Relaxed point defects in InLiCdI4 (Pnma)

Each is one defect in a periodic cell, named by the atoms that it adds and removes. Nearby atoms may have rearranged, and its site needn't be the most stable one. Unless it was free, the lattice is the bulk crystal's, which may come from another functional.

One I vacancy (Cd12I47In12Li12, charge +1), relaxed in r2SCAN+rVV10:
83
Lattice="0 -12.9422 0 -13.8141 0 0 0 0 -15.8513" pbc="T T T"
I -5.199 -11.867 -15.488
I -5.182 -7.559 -15.496
I -5.181 -3.232 -15.493
I -1.323 -11.86 -14.725
I -1.323 -7.577 -14.678
I -1.324 -3.214 -14.682
Li -7.814 -11.864 -14.395
Li -7.785 -7.547 -14.38
Li -7.784 -3.239 -14.379
Cd -13.086 -9.735 -14.033
Cd -13.099 -5.392 -13.986
Cd -13.089 -1.051 -14.036
I -11.064 -11.861 -13.491
I -11.079 -7.574 -13.412
I -11.082 -3.217 -13.412
In -4 -9.698 -13.3
In -4.011 -5.394 -13.265
In -3.998 -1.089 -13.296
I -7.294 -5.392 -12.451
I -7.353 -9.712 -12.442
I -7.348 -1.07 -12.444
I -0.32 -9.756 -11.292
I -0.383 -5.391 -11.295
I -0.316 -1.024 -11.291
In -10.729 -9.604 -10.719
In -10.727 -1.186 -10.725
In -10.908 -5.39 -10.455
I -4.261 -11.863 -10.364
I -4.171 -7.563 -10.334
I -4.166 -3.225 -10.339
Cd -6.117 -5.392 -9.758
Cd -6.204 -9.663 -9.734
Cd -6.202 -1.12 -9.734
Li -1.494 -11.862 -9.626
Li -0.879 -7.575 -9.409
Li -0.879 -3.208 -9.41
I -8.229 -3.258 -9.053
I -8.323 -11.858 -9.009
I -8.224 -7.532 -9.048
I -12.074 -7.615 -8.303
I -12.073 -3.167 -8.305
I -1.597 -9.771 -7.555
I -1.689 -5.393 -7.562
I -1.607 -1.014 -7.555
I -5.593 -9.708 -6.823
I -5.595 -5.396 -6.815
I -5.581 -1.074 -6.822
Li -12.871 -5.394 -6.49
Li -12.932 -9.528 -6.211
Li -12.949 -1.266 -6.216
Cd -7.656 -11.865 -6.096
Cd -7.673 -7.548 -6.099
Cd -7.67 -3.236 -6.099
I -9.653 -9.716 -5.533
I -9.64 -5.392 -5.531
I -9.65 -1.069 -5.529
In -2.907 -7.548 -5.357
In -2.911 -3.239 -5.36
In -2.915 -11.863 -5.348
I -13.314 -11.865 -4.608
I -13.418 -7.471 -4.473
I -13.409 -3.325 -4.474
I -6.513 -11.865 -3.406
I -6.518 -7.555 -3.411
I -6.511 -3.232 -3.409
In -9.818 -11.868 -2.579
In -9.815 -7.541 -2.574
In -9.815 -3.246 -2.575
I -2.689 -9.723 -2.427
I -2.735 -5.394 -2.395
I -2.687 -1.071 -2.437
Cd -0.714 -11.868 -1.843
Cd -0.781 -7.547 -1.763
Cd -0.78 -3.244 -1.768
Li -6.038 -9.709 -1.489
Li -6.022 -5.394 -1.496
Li -6.035 -1.08 -1.489
I -12.516 -9.709 -1.125
I -12.514 -1.083 -1.132
I -12.523 -5.389 -1.041
I -8.634 -9.699 -0.364
I -8.624 -5.394 -0.358
I -8.631 -1.087 -0.367

One I vacancy (Cd12I47In12Li12, charge -1), relaxed in r2SCAN+rVV10:
83
Lattice="0 -12.9422 0 -13.8141 0 0 0 0 -15.8513" pbc="T T T"
I -5.216 -11.862 -15.692
I -5.163 -7.52 -15.44
I -5.161 -3.271 -15.439
I -1.324 -11.866 -14.76
I -1.317 -7.564 -14.73
I -1.317 -3.232 -14.73
Li -7.818 -11.862 -14.493
Li -7.825 -7.557 -14.444
Li -7.828 -3.225 -14.443
Cd -13.064 -9.707 -14.05
Cd -13.066 -1.081 -14.05
Cd -13.052 -5.396 -14.048
I -11.096 -11.862 -13.471
I -11.089 -7.559 -13.465
I -11.09 -3.23 -13.461
In -4.042 -9.748 -13.253
In -4.028 -1.04 -13.254
In -3.941 -5.399 -13.162
I -7.287 -9.712 -12.542
I -7.281 -5.393 -12.467
I -7.28 -1.071 -12.538
I -0.399 -5.397 -11.354
I -0.41 -9.726 -11.341
I -0.408 -1.068 -11.34
In -10.832 -9.748 -10.497
In -10.874 -5.395 -10.524
In -10.827 -1.04 -10.492
I -4.222 -7.595 -10.369
I -4.215 -3.194 -10.381
I -4.181 -11.861 -10.312
Cd -6.162 -5.392 -9.761
Cd -6.252 -9.78 -9.725
Cd -6.244 -1.004 -9.724
Li -0.878 -11.865 -9.406
Li -0.917 -7.565 -9.446
Li -0.923 -3.227 -9.447
I -8.236 -11.866 -9.071
I -8.241 -7.556 -9.097
I -8.24 -3.227 -9.108
I -12.088 -11.865 -8.298
I -12.121 -7.526 -8.342
I -12.123 -3.263 -8.345
I -1.763 -5.393 -7.619
I -1.677 -9.709 -7.53
I -1.674 -1.074 -7.53
I -5.637 -9.688 -6.796
I -5.657 -5.39 -6.832
I -5.631 -1.095 -6.8
Li -12.986 -5.391 -6.481
Li -12.761 -9.648 -6.383
Li -12.761 -1.133 -6.385
Cd -7.703 -7.653 -6.133
Cd -7.702 -3.127 -6.134
I -9.582 -5.396 -5.563
I -9.759 -9.62 -5.461
I -9.757 -1.153 -5.462
In -2.928 -11.863 -5.418
In -3.037 -7.558 -5.416
In -3.025 -3.227 -5.414
I -13.455 -11.861 -4.543
I -13.469 -7.506 -4.537
I -13.459 -3.273 -4.535
Cd -6.755 -11.866 -4.26
I -6.492 -7.586 -3.403
I -6.49 -3.196 -3.399
In -9.595 -11.858 -2.97
In -9.904 -7.539 -2.699
In -9.903 -3.243 -2.701
I -2.746 -9.704 -2.45
I -2.746 -5.387 -2.397
I -2.742 -1.086 -2.447
Cd -0.757 -11.864 -1.843
Cd -0.777 -7.547 -1.836
Cd -0.774 -3.235 -1.836
Li -6.044 -5.392 -1.499
Li -5.975 -9.548 -1.352
Li -5.978 -1.241 -1.339
I -12.512 -9.696 -1.151
I -12.518 -1.086 -1.151
I -12.533 -5.389 -1.125
I -8.618 -9.71 -0.477
I -8.62 -1.073 -0.471
I -8.618 -5.394 -0.357

One Li vacancy (Cd12I48In12Li11, charge -1), relaxed in r2SCAN+rVV10:
83
Lattice="0 -12.9422 0 -13.8141 0 0 0 0 -15.8513" pbc="T T T"
I -5.203 -11.863 -15.527
I -5.182 -7.541 -15.49
I -5.182 -3.244 -15.489
I -1.311 -11.864 -14.732
I -1.302 -7.563 -14.722
I -1.3 -3.225 -14.723
Li -7.778 -7.606 -14.346
Li -7.784 -3.204 -14.344
Cd -13.064 -9.736 -14.021
Cd -13.068 -5.395 -14.034
Cd -13.063 -1.053 -14.021
I -11.094 -11.865 -13.472
I -11.096 -7.557 -13.439
I -11.098 -3.232 -13.446
In -4.115 -9.781 -13.309
In -3.984 -5.393 -13.254
In -4.115 -1.005 -13.307
I -7.298 -9.756 -12.456
I -7.289 -1.045 -12.453
I -7.287 -5.397 -12.444
I -0.394 -9.705 -11.315
I -0.391 -5.393 -11.321
I -0.393 -1.081 -11.315
In -10.869 -9.726 -10.537
In -10.882 -5.394 -10.509
In -10.867 -1.065 -10.532
I -4.176 -11.857 -10.301
I -4.154 -7.541 -10.325
I -4.153 -3.252 -10.322
Cd -6.164 -9.681 -9.806
Cd -6.158 -1.099 -9.802
Cd -6.128 -5.393 -9.743
Li -0.911 -11.862 -9.424
Li -0.907 -7.55 -9.416
Li -0.913 -3.235 -9.418
I -8.23 -11.863 -9.038
I -8.22 -7.528 -9.049
I -8.218 -3.262 -9.042
I -12.105 -11.864 -8.298
I -12.1 -7.555 -8.303
I -12.105 -3.232 -8.306
I -1.713 -9.707 -7.543
I -1.703 -5.394 -7.544
I -1.715 -1.076 -7.545
I -5.607 -9.695 -6.84
I -5.584 -5.388 -6.795
I -5.606 -1.092 -6.835
Li -12.909 -9.706 -6.438
Li -12.899 -5.392 -6.444
Li -12.911 -1.077 -6.438
Cd -7.684 -11.864 -6.116
Cd -7.674 -7.545 -6.102
Cd -7.673 -3.237 -6.099
I -9.64 -9.702 -5.498
I -9.635 -5.385 -5.547
I -9.642 -1.088 -5.502
In -2.94 -11.862 -5.347
In -2.935 -7.551 -5.341
In -2.935 -3.232 -5.344
I -13.434 -11.862 -4.528
I -13.427 -7.544 -4.532
I -13.428 -3.239 -4.533
I -6.504 -11.864 -3.431
I -6.494 -7.543 -3.402
I -6.485 -3.235 -3.405
In -9.762 -11.872 -2.482
In -9.786 -7.564 -2.527
In -9.778 -3.217 -2.519
I -2.721 -9.702 -2.419
I -2.719 -5.39 -2.4
I -2.722 -1.087 -2.422
Cd -0.762 -11.866 -1.817
Cd -0.746 -7.552 -1.815
Cd -0.747 -3.234 -1.816
Li -6.045 -9.74 -1.451
Li -6.035 -5.389 -1.476
Li -6.047 -1.051 -1.444
I -12.518 -9.711 -1.128
I -12.506 -5.391 -1.124
I -12.516 -1.082 -1.124
I -8.631 -9.662 -0.396
I -8.634 -1.124 -0.391
I -8.623 -5.393 -0.338

One Cd vacancy (Cd11I48In12Li12, charge -2), relaxed in r2SCAN+rVV10:
83
Lattice="0 -12.9422 0 -13.8141 0 0 0 0 -15.8513" pbc="T T T"
I -5.163 -7.556 -15.484
I -5.162 -3.229 -15.484
I -5.16 -11.866 -15.383
I -1.289 -11.864 -14.72
I -1.304 -7.556 -14.722
I -1.307 -3.234 -14.717
Li -7.81 -11.862 -14.396
Li -7.78 -7.558 -14.438
Li -7.78 -3.226 -14.442
Cd -13.051 -9.704 -14.03
Cd -13.06 -5.394 -14.022
Cd -13.052 -1.082 -14.031
I -11.075 -11.862 -13.424
I -11.087 -7.551 -13.433
I -11.087 -3.236 -13.436
In -4.01 -5.395 -13.265
In -3.994 -9.695 -13.22
In -3.991 -1.095 -13.225
I -7.275 -9.683 -12.467
I -7.282 -5.394 -12.454
I -7.276 -1.107 -12.469
I -0.382 -9.714 -11.32
I -0.398 -5.395 -11.326
I -0.386 -1.075 -11.32
In -10.783 -9.746 -10.46
In -10.877 -5.393 -10.49
In -10.779 -1.042 -10.46
I -4.185 -3.23 -10.354
I -4.154 -11.865 -10.343
I -4.19 -7.567 -10.346
Cd -6.207 -9.765 -9.693
Cd -6.143 -5.396 -9.729
Cd -6.203 -1.024 -9.697
Li -0.896 -11.866 -9.388
Li -0.918 -7.563 -9.405
Li -0.925 -3.224 -9.405
I -8.243 -7.534 -9.067
I -8.238 -3.25 -9.062
I -8.205 -11.865 -9.044
I -12.076 -11.864 -8.299
I -12.113 -7.524 -8.319
I -12.118 -3.262 -8.323
I -1.735 -5.393 -7.572
I -1.663 -9.702 -7.519
I -1.664 -1.082 -7.518
I -5.599 -9.638 -6.822
I -5.665 -5.387 -6.797
I -5.602 -1.147 -6.826
Li -12.774 -9.671 -6.357
Li -12.929 -5.391 -6.427
Li -12.769 -1.112 -6.354
Cd -7.701 -7.667 -6.089
Cd -7.706 -3.096 -6.089
I -9.59 -5.383 -5.539
In -3.139 -11.863 -5.357
I -9.749 -9.622 -5.441
In -3.066 -7.581 -5.422
In -3.058 -3.207 -5.413
I -9.757 -1.152 -5.445
I -13.423 -11.86 -4.526
I -13.443 -7.52 -4.517
I -13.446 -3.262 -4.514
I -6.382 -11.859 -3.418
I -6.515 -7.541 -3.375
I -6.519 -3.228 -3.382
In -9.525 -11.858 -2.941
In -9.864 -7.567 -2.672
In -9.864 -3.216 -2.671
I -2.713 -9.706 -2.403
I -2.729 -5.393 -2.386
I -2.716 -1.075 -2.403
Cd -0.728 -11.863 -1.843
Cd -0.763 -7.552 -1.83
Cd -0.768 -3.233 -1.826
Li -6.04 -9.808 -1.535
Li -6.055 -5.386 -1.47
Li -6.046 -0.969 -1.538
I -12.495 -9.701 -1.128
I -12.523 -5.391 -1.099
I -12.496 -1.08 -1.132
I -8.613 -9.7 -0.378
I -8.616 -1.078 -0.375
I -8.622 -5.391 -0.324

One Cd vacancy (Cd11I48In12Li12, charge -1, atomic moments summing to 0.7 μB), relaxed in r2SCAN+rVV10:
83
Lattice="0 -12.9422 0 -13.8141 0 0 0 0 -15.8513" pbc="T T T"
I -5.231 -7.556 -15.462
I -5.226 -3.226 -15.464
I -5.202 -11.861 -15.405
I -1.321 -11.864 -14.716
I -1.332 -7.557 -14.703
I -1.335 -3.233 -14.701
Li -7.848 -11.865 -14.385
Li -7.833 -7.51 -14.362
Li -7.829 -3.278 -14.363
Cd -13.065 -9.705 -14.034
Cd -13.065 -5.395 -14.013
Cd -13.065 -1.083 -14.035
I -11.081 -11.866 -13.462
I -11.081 -7.561 -13.455
I -11.082 -3.227 -13.456
In -4.016 -9.689 -13.215
In -4.02 -5.393 -13.238
In -4.014 -1.09 -13.222
I -7.354 -9.682 -12.524
I -7.351 -1.106 -12.524
I -7.33 -5.396 -12.418
I -0.38 -9.713 -11.319
I -0.386 -5.394 -11.312
I -0.381 -1.078 -11.318
In -10.798 -9.754 -10.472
In -10.877 -5.393 -10.458
In -10.8 -1.038 -10.473
I -4.194 -11.863 -10.384
I -4.239 -7.563 -10.365
I -4.232 -3.222 -10.371
Cd -6.234 -9.76 -9.703
Cd -6.171 -5.389 -9.711
Cd -6.228 -1.022 -9.707
Li -0.843 -11.866 -9.394
Li -0.876 -7.561 -9.399
Li -0.881 -3.225 -9.396
I -8.22 -11.862 -9.068
I -8.263 -7.554 -9.036
I -8.262 -3.227 -9.039
I -12.066 -11.866 -8.254
I -12.089 -7.552 -8.265
I -12.089 -3.234 -8.265
I -1.685 -9.709 -7.552
I -1.741 -5.393 -7.586
I -1.68 -1.077 -7.544
I -5.592 -9.649 -6.821
I -5.628 -5.388 -6.802
I -5.591 -1.128 -6.824
Li -12.863 -9.693 -6.351
Li -12.966 -5.392 -6.432
Li -12.861 -1.089 -6.347
Cd -7.65 -7.667 -6.072
Cd -7.649 -3.107 -6.075
I -9.586 -5.39 -5.553
In -2.989 -11.859 -5.436
In -3.07 -7.57 -5.419
In -3.067 -3.213 -5.415
I -9.69 -9.727 -5.265
I -9.692 -1.054 -5.268
I -13.476 -11.86 -4.507
I -13.445 -7.523 -4.507
I -13.444 -3.263 -4.507
I -6.196 -11.859 -3.488
I -6.498 -7.525 -3.372
I -6.502 -3.25 -3.374
In -9.057 -11.862 -3.047
In -9.927 -7.506 -2.679
In -9.923 -3.274 -2.674
I -2.751 -9.706 -2.398
I -2.761 -5.392 -2.378
I -2.75 -1.079 -2.397
Cd -0.764 -11.864 -1.801
Cd -0.787 -7.546 -1.811
Cd -0.786 -3.24 -1.809
Li -5.86 -9.737 -1.515
Li -6.042 -5.391 -1.457
Li -5.86 -1.041 -1.517
I -12.527 -9.698 -1.123
I -12.54 -5.393 -1.087
I -12.525 -1.084 -1.125
I -8.621 -9.81 -0.634
I -8.618 -0.968 -0.626
I -8.641 -5.39 -0.328

One In vacancy (Cd12I48In11Li12, charge -1), relaxed in r2SCAN+rVV10:
83
Lattice="0 -12.9422 0 -13.8141 0 0 0 0 -15.8513" pbc="T T T"
I -5.194 -11.867 -15.484
I -5.19 -7.555 -15.477
I -5.194 -3.236 -15.474
I -1.293 -11.866 -14.788
I -1.312 -7.54 -14.713
I -1.315 -3.252 -14.712
Li -7.814 -11.867 -14.378
Li -7.81 -7.555 -14.376
Li -7.814 -3.231 -14.374
Cd -13.061 -9.722 -14.035
Cd -13.066 -5.396 -14.004
Cd -13.066 -1.066 -14.036
I -11.069 -11.866 -13.444
I -11.085 -7.551 -13.437
I -11.089 -3.234 -13.442
In -3.967 -9.722 -13.272
In -3.984 -5.396 -13.265
In -3.969 -1.072 -13.269
I -7.298 -9.711 -12.457
I -7.304 -5.395 -12.468
I -7.293 -1.082 -12.456
I -0.38 -9.717 -11.336
I -0.39 -5.394 -11.292
I -0.376 -1.07 -11.338
In -10.91 -9.708 -10.499
In -10.913 -5.397 -10.494
In -10.913 -1.079 -10.505
I -4.188 -11.873 -10.35
I -4.188 -7.547 -10.357
I -4.193 -3.247 -10.357
Cd -6.154 -9.709 -9.735
Cd -6.164 -5.398 -9.749
Cd -6.155 -1.085 -9.736
Li -0.934 -11.865 -9.339
Li -0.902 -7.604 -9.32
Li -0.899 -3.181 -9.323
I -8.229 -11.869 -9.053
I -8.227 -7.544 -9.065
I -8.223 -3.244 -9.071
I -12.101 -11.863 -8.302
I -12.078 -7.552 -8.281
I -12.077 -3.236 -8.277
I -1.738 -9.713 -7.572
I -1.734 -1.082 -7.575
I -1.714 -5.392 -7.547
I -5.593 -9.715 -6.798
I -5.594 -5.393 -6.811
I -5.588 -1.075 -6.803
Li -13.024 -9.736 -6.419
Li -12.941 -5.396 -6.436
Li -13.014 -1.051 -6.417
Cd -7.632 -11.864 -6.099
Cd -7.634 -7.562 -6.116
Cd -7.634 -3.218 -6.118
I -9.617 -9.699 -5.529
I -9.61 -5.387 -5.519
I -9.618 -1.08 -5.531
In -2.893 -7.666 -5.378
In -2.886 -3.118 -5.375
I -13.202 -11.862 -4.492
I -13.4 -7.553 -4.517
I -13.391 -3.237 -4.522
I -6.534 -11.863 -3.392
I -6.512 -7.548 -3.395
I -6.514 -3.236 -3.394
In -9.892 -11.862 -2.621
In -9.828 -7.556 -2.586
In -9.831 -3.223 -2.585
I -2.71 -9.724 -2.426
I -2.726 -5.392 -2.412
I -2.712 -1.068 -2.431
Cd -0.769 -11.867 -1.966
Cd -0.785 -7.556 -1.821
Cd -0.783 -3.233 -1.822
Li -6.013 -9.713 -1.503
Li -6.003 -5.393 -1.493
Li -6.016 -1.078 -1.503
I -12.504 -9.681 -1.107
I -12.52 -5.394 -1.11
I -12.506 -1.109 -1.102
I -8.62 -9.696 -0.364
I -8.623 -5.391 -0.379
I -8.624 -1.088 -0.365

One interstitial I atom (Cd12I49In12Li12, charge +1), relaxed in r2SCAN+rVV10:
85
Lattice="0 -12.9422 0 -13.8141 0 0 0 0 -15.8513" pbc="T T T"
I -5.139 -11.819 -15.556
I -5.135 -3.188 -15.554
I -5.185 -7.497 -15.463
I -1.29 -11.859 -14.848
I -1.288 -3.151 -14.844
I -1.347 -7.496 -14.744
Li -7.733 -11.791 -14.466
Li -7.81 -7.505 -14.36
Li -7.736 -3.203 -14.436
Cd -12.926 -1.046 -14.332
Cd -13.149 -9.601 -14.146
Cd -13.11 -5.396 -14.14
I -11.174 -11.69 -13.914
I -11.167 -3.296 -13.775
I -11.074 -7.525 -13.44
In -3.847 -1.031 -13.439
In -3.981 -9.68 -13.318
In -3.985 -5.315 -13.304
I -7.296 -9.702 -12.46
I -7.269 -5.312 -12.464
I -6.863 -1.028 -12.548
I -0.653 -1.043 -11.469
I -0.313 -9.767 -11.364
I -0.335 -5.303 -11.364
I -10.006 -0.906 -11.225
In -10.681 -9.888 -10.844
In -10.767 -5.355 -10.727
I -4.131 -11.799 -10.365
I -4.129 -7.501 -10.415
I -4.119 -3.201 -10.357
In -12.247 -1.008 -9.835
Cd -6.073 -9.602 -9.717
Cd -6.096 -5.38 -9.734
Cd -6.112 -1.034 -9.689
Li -0.792 -7.532 -9.536
Li -1.471 -11.663 -9.409
Li -1.419 -3.353 -9.439
I -8.177 -7.507 -9.087
I -8.067 -3.239 -8.998
I -8.041 -11.722 -8.944
I -12.017 -7.531 -8.438
I -12.052 -3.25 -8.253
I -12.042 -11.751 -8.183
I -1.721 -9.591 -7.591
I -1.711 -5.411 -7.597
I -1.606 -1.032 -7.599
I -5.52 -9.58 -6.755
I -5.544 -5.391 -6.783
I -5.498 -1.035 -6.783
Li -12.995 -5.565 -6.462
Li -13.024 -9.455 -6.435
Cd -7.606 -11.784 -6.052
Cd -7.67 -7.493 -6.121
Cd -7.614 -3.193 -6.09
Li -12.962 -1.022 -6.136
I -9.633 -5.334 -5.579
I -9.623 -9.645 -5.517
I -9.59 -1.026 -5.524
In -2.981 -11.775 -5.362
In -2.969 -3.229 -5.377
In -3.053 -7.49 -5.32
I -13.445 -11.71 -4.585
I -13.427 -7.493 -4.576
I -13.432 -3.294 -4.61
I -6.466 -11.807 -3.402
I -6.497 -7.476 -3.414
I -6.482 -3.19 -3.414
In -9.807 -11.784 -2.575
In -9.831 -7.483 -2.621
In -9.797 -3.217 -2.593
I -2.784 -9.645 -2.453
I -2.734 -1.031 -2.527
I -2.769 -5.347 -2.445
Cd -0.781 -11.793 -1.903
Cd -0.804 -7.495 -1.884
Cd -0.77 -3.205 -1.917
Li -5.955 -9.606 -1.534
Li -6.002 -5.366 -1.509
Li -5.991 -1.039 -1.523
I -12.498 -1.039 -1.389
I -12.553 -9.58 -1.249
I -12.538 -5.4 -1.235
I -8.581 -9.623 -0.428
I -8.603 -5.352 -0.39
I -8.603 -1.035 -0.371

One interstitial I atom (Cd12I49In12Li12, charge -1), loosely relaxed in r2SCAN+rVV10:
85
Lattice="0 -12.9422 0 -13.8141 0 0 0 0 -15.8513" pbc="T T T"
I -5.203 -7.505 -15.471
I -5.241 -11.858 -15.416
I -5.256 -3.34 -15.377
I -1.275 -11.837 -14.516
I -1.259 -7.516 -14.511
I -1.222 -3.414 -14.472
Li -7.87 -11.867 -14.271
Li -7.798 -7.53 -14.337
Li -7.896 -3.312 -14.272
Cd -13.036 -1.044 -13.956
Cd -13.049 -9.76 -13.916
Cd -12.974 -5.439 -13.795
In -3.699 -1.098 -13.478
In -3.87 -9.679 -13.366
I -11.002 -11.874 -13.286
I -11.035 -7.593 -13.316
I -11.011 -3.275 -13.285
In -3.977 -5.44 -13.214
I -7.38 -9.665 -12.444
I -7.284 -5.457 -12.39
I -7.468 -1.153 -12.45
I -0.271 -1.165 -11.246
I -0.327 -9.696 -11.146
I -0.382 -5.489 -11.109
I -4.328 -11.938 -10.905
In -10.769 -1.149 -10.468
In -10.836 -9.667 -10.41
In -10.839 -5.448 -10.391
I -4.172 -3.283 -10.349
I -4.164 -7.641 -10.209
Cd -6.2 -1.206 -9.888
Cd -6.213 -9.683 -9.791
Cd -6.107 -5.44 -9.682
Li -0.534 -11.938 -9.453
Li -0.767 -3.393 -9.286
Li -0.83 -7.519 -9.143
I -8.267 -3.355 -9.077
I -8.126 -11.864 -9.015
I -8.248 -7.533 -9.004
I -11.941 -11.886 -8.192
I -12.016 -3.313 -8.165
I -12.034 -7.534 -8.118
In -3.625 -11.859 -7.698
I -1.487 -1.259 -7.634
I -1.763 -5.389 -7.35
I -1.468 -9.621 -7.34
I -5.766 -1.275 -6.937
I -5.712 -9.602 -6.753
I -5.618 -5.401 -6.743
Li -12.648 -9.709 -6.262
Li -12.988 -5.369 -6.29
Li -12.732 -1.096 -6.346
Cd -7.749 -3.321 -6.063
Cd -7.696 -11.866 -6.041
Cd -7.717 -7.507 -6.019
I -9.661 -1.1 -5.474
I -9.678 -9.706 -5.431
I -9.68 -5.404 -5.379
In -2.892 -7.578 -5.138
In -2.996 -2.743 -5.07
I -3.397 -12.341 -4.706
I -12.991 -11.895 -4.377
I -13.379 -7.543 -4.373
I -13.42 -3.175 -4.387
I -6.475 -3.2 -3.357
I -6.827 -11.853 -3.267
I -6.519 -7.529 -3.323
Cd -1.399 -11.938 -2.7
In -9.899 -3.177 -2.46
In -10.014 -11.87 -2.382
In -9.937 -7.626 -2.448
I -2.639 -5.405 -2.282
I -2.755 -9.544 -2.007
Cd -0.637 -7.542 -1.616
Cd -0.6 -3.34 -1.622
I -2.695 -1.278 -1.588
Li -6.04 -9.683 -1.46
Li -6.015 -5.363 -1.473
Li -6.039 -1.101 -1.44
I -12.483 -9.678 -0.961
I -12.4 -5.428 -0.959
I -12.454 -1.18 -0.932
I -8.612 -9.688 -0.279
I -8.618 -5.398 -0.336
I -8.595 -1.113 -0.281

One interstitial Li atom (Cd12I48In12Li13, charge +1), relaxed in r2SCAN+rVV10:
85
Lattice="0 -12.9422 0 -13.8141 0 0 0 0 -15.8513" pbc="T T T"
I -5.255 -11.87 -15.479
I -5.258 -7.542 -15.48
I -5.122 -3.234 -15.507
I -1.345 -11.854 -14.747
I -1.341 -7.565 -14.745
I -1.314 -3.237 -14.676
Li -7.864 -11.854 -14.351
Li -7.869 -7.555 -14.351
Li -7.589 -3.231 -14.284
Cd -13.074 -9.708 -14.021
Cd -13.145 -5.439 -13.982
Cd -13.144 -1.035 -13.98
I -11.126 -11.874 -13.451
I -11.126 -7.54 -13.452
In -4.076 -9.704 -13.265
I -11.138 -3.24 -13.331
In -3.991 -5.421 -13.246
In -3.992 -1.046 -13.245
I -7.322 -5.405 -12.453
I -7.324 -1.059 -12.45
I -7.372 -9.705 -12.45
I -0.429 -9.708 -11.329
I -0.436 -5.418 -11.293
I -0.435 -1.058 -11.292
In -10.938 -9.708 -10.483
In -10.933 -5.456 -10.421
I -4.194 -3.227 -10.356
In -10.931 -1.023 -10.421
I -4.215 -11.847 -10.327
I -4.209 -7.57 -10.331
Cd -6.197 -9.701 -9.753
Cd -6.157 -5.395 -9.761
Cd -6.162 -1.066 -9.762
Li -0.927 -11.841 -9.391
Li -0.92 -7.575 -9.388
Li -0.935 -3.242 -9.4
I -8.239 -3.226 -9.102
I -8.237 -11.853 -9.027
I -8.243 -7.552 -9.025
I -12.127 -3.239 -8.29
I -12.133 -11.849 -8.244
I -12.13 -7.568 -8.242
I -1.752 -9.707 -7.527
I -1.749 -5.392 -7.545
I -1.747 -1.083 -7.546
I -5.605 -9.7 -6.794
I -5.596 -5.394 -6.82
I -5.602 -1.062 -6.829
Li -12.981 -9.711 -6.381
Li -12.981 -5.385 -6.424
Li -12.979 -1.094 -6.428
Cd -7.608 -3.232 -6.219
Cd -7.643 -11.832 -6.096
Cd -7.644 -7.571 -6.094
I -9.638 -5.376 -5.576
I -9.639 -1.091 -5.58
I -9.643 -9.704 -5.461
In -2.96 -11.878 -5.344
In -2.961 -7.533 -5.342
In -2.926 -3.237 -5.345
I -13.448 -11.886 -4.473
I -13.449 -7.539 -4.471
I -13.419 -3.239 -4.503
I -6.546 -11.884 -3.386
I -6.548 -7.521 -3.385
I -6.537 -3.233 -3.445
In -9.734 -3.234 -3.081
In -9.859 -11.873 -2.592
In -9.859 -7.54 -2.59
I -2.844 -9.709 -2.423
I -2.731 -5.389 -2.387
I -2.733 -1.085 -2.386
Cd -0.858 -11.805 -1.826
Cd -0.859 -7.61 -1.824
Cd -0.777 -3.236 -1.792
Li -6.045 -9.704 -1.476
Li -5.955 -5.369 -1.488
Li -5.959 -1.098 -1.486
I -12.571 -9.705 -1.123
I -12.495 -5.351 -1.077
I -12.494 -1.123 -1.075
I -8.687 -9.706 -0.401
I -8.628 -5.318 -0.361
I -8.63 -1.15 -0.365
Li -10.565 -3.24 -0.15

One interstitial Cd atom (Cd13I48In12Li12, charge +2), relaxed in r2SCAN+rVV10:
85
Lattice="0 -12.9422 0 -13.8141 0 0 0 0 -15.8513" pbc="T T T"
I -5.249 -11.866 -15.463
I -5.243 -7.554 -15.465
I -5.079 -3.238 -15.514
I -1.359 -11.846 -14.771
I -1.362 -7.565 -14.772
I -1.268 -3.233 -14.703
Li -7.829 -11.815 -14.265
Li -7.824 -7.603 -14.27
Li -7.485 -3.241 -14.205
Cd -13.057 -9.704 -14.023
Cd -13.16 -5.478 -13.966
Cd -13.161 -0.991 -13.966
I -11.106 -11.877 -13.454
I -11.104 -7.536 -13.451
I -11.09 -3.234 -13.435
In -4.03 -9.709 -13.259
In -3.963 -5.434 -13.233
In -3.962 -1.042 -13.233
I -7.353 -9.709 -12.403
I -7.288 -5.419 -12.422
I -7.292 -1.06 -12.422
I -0.4 -9.706 -11.335
I -0.398 -5.401 -11.283
I -0.398 -1.069 -11.283
In -10.907 -9.707 -10.492
In -10.886 -5.447 -10.419
In -10.888 -1.025 -10.419
I -4.157 -11.85 -10.314
I -4.154 -7.567 -10.312
I -4.148 -3.235 -10.335
Cd -6.13 -9.707 -9.719
Cd -6.096 -5.404 -9.746
Cd -6.101 -1.069 -9.747
Li -0.89 -11.837 -9.4
Li -0.89 -7.576 -9.4
Li -0.906 -3.235 -9.389
I -8.184 -3.237 -9.086
I -8.193 -11.865 -8.983
I -8.19 -7.55 -8.982
I -12.09 -11.859 -8.26
I -12.09 -7.554 -8.26
I -12.09 -3.235 -8.286
I -1.679 -9.707 -7.525
I -1.693 -5.381 -7.541
I -1.694 -1.089 -7.539
I -5.521 -9.707 -6.771
I -5.551 -5.411 -6.798
I -5.55 -1.065 -6.796
Li -12.909 -9.706 -6.371
Li -12.917 -5.384 -6.44
Li -12.917 -1.087 -6.438
Cd -7.515 -3.238 -6.251
Cd -7.578 -11.809 -6.089
Cd -7.578 -7.608 -6.09
I -9.654 -5.36 -5.593
I -9.654 -1.113 -5.589
I -9.622 -9.707 -5.465
In -2.91 -11.875 -5.383
In -2.908 -7.536 -5.384
In -2.916 -3.234 -5.395
I -13.423 -11.878 -4.464
I -13.423 -7.533 -4.464
I -13.335 -3.236 -4.469
I -6.552 -11.884 -3.375
I -6.552 -7.528 -3.378
In -9.882 -3.239 -3.375
I -6.641 -3.237 -3.432
In -9.857 -11.832 -2.607
In -9.855 -7.582 -2.605
I -2.905 -9.707 -2.463
I -2.73 -5.392 -2.403
I -2.734 -1.077 -2.404
Cd -0.903 -11.746 -1.856
Cd -0.905 -7.668 -1.856
Cd -0.802 -3.234 -1.803
Li -5.812 -5.372 -1.523
Li -5.809 -1.104 -1.526
Li -6.078 -9.707 -1.444
I -12.565 -9.703 -1.127
I -12.483 -5.377 -1.07
I -12.484 -1.091 -1.071
Cd -10.442 -3.235 -0.47
I -8.701 -9.707 -0.377
I -8.524 -5.4 -0.34
I -8.526 -1.07 -0.345
